Relaxed surfaces of CdSiCu2Te4 (I-42m)

Miller indices refer to the conventional cell with roughly a = 6.2 Å, c = 11.8 Å. A slab's termination, or an adsorbate's site, needn't be the most stable one. Unless it was free, the lattice is the bulk crystal's, which may come from another functional.

A (001) slab (3 Cd, 6 Cu, 3 Si and 12 Te atoms), relaxed in r2SCAN:
24
Lattice="6.1471 0 0 0 6.1471 0 0 0 32.163" pbc="T T F"
Cu 0 3.074 8.441
Te 4.618 1.212 8.521
Te 1.529 4.935 8.521
Cd 3.074 3.074 10.081
Si 0 0 10.172
Te 1.408 1.435 11.75
Te 4.74 4.712 11.75
Cu 3.074 0 13.097
Cu 0 3.074 13.136
Te 4.481 1.657 14.487
Te 1.666 4.49 14.487
Cd 0 0 16.081
Si 3.074 3.074 16.081
Te 1.666 1.657 17.676
Te 4.481 4.49 17.676
Cu 0 3.074 19.027
Cu 3.074 0 19.066
Te 4.74 1.435 20.413
Te 1.408 4.712 20.413
Si 0 0 21.991
Cd 3.074 3.074 22.082
Te 1.529 1.212 23.642
Te 4.618 4.935 23.642
Cu 0 3.074 23.722

A (001) slab (3 Cd, 6 Cu, 3 Si and 12 Te atoms), relaxed in r2SCAN with the first 12 atoms held:
24
Lattice="6.1471 0 0 0 6.1471 0 0 0 30.7942" pbc="T T F"
Te 1.663 1.663 11.749
Te 4.484 4.484 11.749
Cu 3.074 0 13.118
Cu 0 3.074 13.118
Te 4.736 1.411 14.486
Te 1.411 4.736 14.486
Si 0 0 16.081
Cd 3.074 3.074 16.081
Te 1.411 1.411 17.677
Te 4.736 4.736 17.677
Cu 3.074 0 19.045
Cu 0 3.074 19.045
Cu 3.074 0 7.474
Cu 0 3.074 7.474
Te 4.591 1.556 8.413
Te 1.556 4.591 8.413
Si 3.074 3.074 10.094
Cd 0 0 10.246
Te 4.489 1.658 20.383
Te 1.658 4.489 20.383
Si 3.074 3.074 22.017
Cd 0 0 22.089
Te 1.696 1.696 23.574
Te 4.451 4.451 23.574

A (102) slab (5 Cd, 10 Cu, 5 Si and 20 Te atoms), relaxed in r2SCAN:
40
Lattice="6.1471 0 0 0 17.0791 0 0 0 23.2517" pbc="T T F"
Te 1.316 4.299 6.938
Te 1.737 8.397 7.134
Te 1.618 12.524 7.316
Te 1.392 16.679 7.339
Cd 2.606 2.115 7.893
Cu 2.623 6.172 7.926
Si 2.745 10.469 8.008
Cu 2.732 14.66 8.036
Cu 0.339 3.959 9.268
Te 4.843 14.585 9.361
Te 4.591 5.826 9.477
Cd 0.105 8.082 9.485
Cu 0.198 12.495 9.488
Si 0.049 16.755 9.456
Te 4.898 1.87 9.564
Te 4.637 10.517 9.599
Cu 3.205 1.797 11.489
Te 1.754 3.925 11.453
Si 3.223 6.017 11.626
Cd 3.129 14.556 11.626
Te 1.518 16.896 11.569
Te 1.518 12.217 11.683
Te 1.754 8.109 11.799
Cu 3.205 10.237 11.763
Te 4.637 1.516 13.653
Te 4.898 10.163 13.688
Cd 0.105 3.952 13.766
Te 4.591 6.208 13.775
Si 0.049 12.358 13.796
Cu 0.198 16.618 13.763
Te 4.843 14.528 13.89
Cu 0.339 8.075 13.984
Si 2.745 1.564 15.244
Cu 2.732 14.452 15.216
Cu 2.623 5.862 15.326
Cd 2.606 9.918 15.358
Te 1.392 12.433 15.913
Te 1.618 16.589 15.936
Te 1.737 3.637 16.118
Te 1.316 7.734 16.313

A (103) slab (4 Cd, 8 Cu, 4 Si and 16 Te atoms), relaxed in r2SCAN with the first 12 atoms held:
32
Lattice="6.1471 0 0 -3.0735 10.9616 0 0 0 27.4243" pbc="T T F"
Cd 3.074 0.62 11.345
Te 1.411 2.881 11.788
Cu 3.074 4.808 12.176
Te 1.663 6.947 12.428
Si 3.074 8.996 13.007
Te 4.736 0.084 13.586
Cu 0 2.223 13.838
Te 4.484 4.15 14.227
Cd 0 6.411 14.669
Te -1.663 8.672 15.112
Cu 0 10.599 15.5
Te 1.663 1.776 15.753
Te 1.186 3.6 7.538
Te 1.101 8.111 8.018
Cu 2.97 2.13 8.246
Cd 2.513 5.876 8.662
Te 4.889 0.96 9.138
Cu 2.621 9.432 9.41
Si -0.065 3.172 9.706
Te -1.387 5.29 10.284
Cu 0.24 7.384 10.311
Te -1.578 9.233 10.946
Si 3.092 3.806 16.346
Te 1.7 5.892 16.883
Cu 3.168 7.977 17.226
Te 1.468 9.929 17.516
Cd -0.032 1.385 18.035
Cu -0.408 5.598 18.176
Te 4.35 3.522 18.516
Si -0.487 9.716 19.032
Te -1.53 7.526 19.32
Te 1.659 0.634 20.206
